Relaxed crystal structures

TaMoSe4 (R3m), relaxed in r2SCAN+rVV10:
{"group": "R3m", "cell": {"a": 3.385, "c": 38.816}, "sites": [["Ta", "3a", 0, 0, 0], ["Mo", "3a", 0, 0, 0.5003], ["Se", "3a", 0, 0, 0.1251], ["Se", "3a", 0, 0, 0.209], ["Se", "3a", 0, 0, 0.6233], ["Se", "3a", 0, 0, 0.7102]]}

TaMoS4 (R3m), relaxed in r2SCAN+rVV10:
{"group": "R3m", "cell": {"a": 3.254, "c": 36.752}, "sites": [["Ta", "3a", 0, 0, 0], ["Mo", "3a", 0, 0, 0.5003], ["S", "3a", 0, 0, 0.1254], ["S", "3a", 0, 0, 0.2085], ["S", "3a", 0, 0, 0.6238], ["S", "3a", 0, 0, 0.7096]]}

TaMoTe4 (R3m), relaxed in r2SCAN+rVV10:
{"group": "R3m", "cell": {"a": 3.621, "c": 42.112}, "sites": [["Ta", "3a", 0, 0, 0], ["Mo", "3a", 0, 0, 0.5005], ["Te", "3a", 0, 0, 0.1253], ["Te", "3a", 0, 0, 0.2091], ["Te", "3a", 0, 0, 0.6231], ["Te", "3a", 0, 0, 0.7104]]}

TaMoSe4 (Cm), relaxed in r2SCAN+rVV10:
{"group": "Cm", "cell": {"a": 12.955, "b": 3.389, "c": 5.879, "beta": 98.75}, "sites": [["Ta", "2a", 0, 0, 0], ["Mo", "2a", 0.5001, 0, 0.4938], ["Se", "2a", 0.1277, 0, 0.7028], ["Se", "2a", 0.8727, 0, 0.6173], ["Se", "2a", 0.6302, 0, 0.2091], ["Se", "2a", 0.3702, 0, 0.1221]]}

HfMoSe4 (Pm), relaxed in r2SCAN+rVV10:
{"group": "Pm", "cell": {"a": 6.096, "b": 3.453, "c": 6.687, "beta": 107.52}, "sites": [["Hf", "1a", 0, 0, 0], ["Mo", "1b", 0.5046, 0.5, 0.0006], ["Se", "1a", 0.4363, 0, 0.2556], ["Se", "1a", 0.2676, 0, 0.7449], ["Se", "1b", 0.9165, 0.5, 0.2654], ["Se", "1b", 0.7408, 0.5, 0.7367]]}

HfSe2 (R3m), no spin, relaxed in r2SCAN+rVV10:
{"group": "R3m", "cell": {"a": 3.656, "c": 19.55}, "sites": [["Hf", "3a", 0, 0, 0], ["Se", "3a", 0, 0, 0.2483], ["Se", "3a", 0, 0, 0.4187]]}
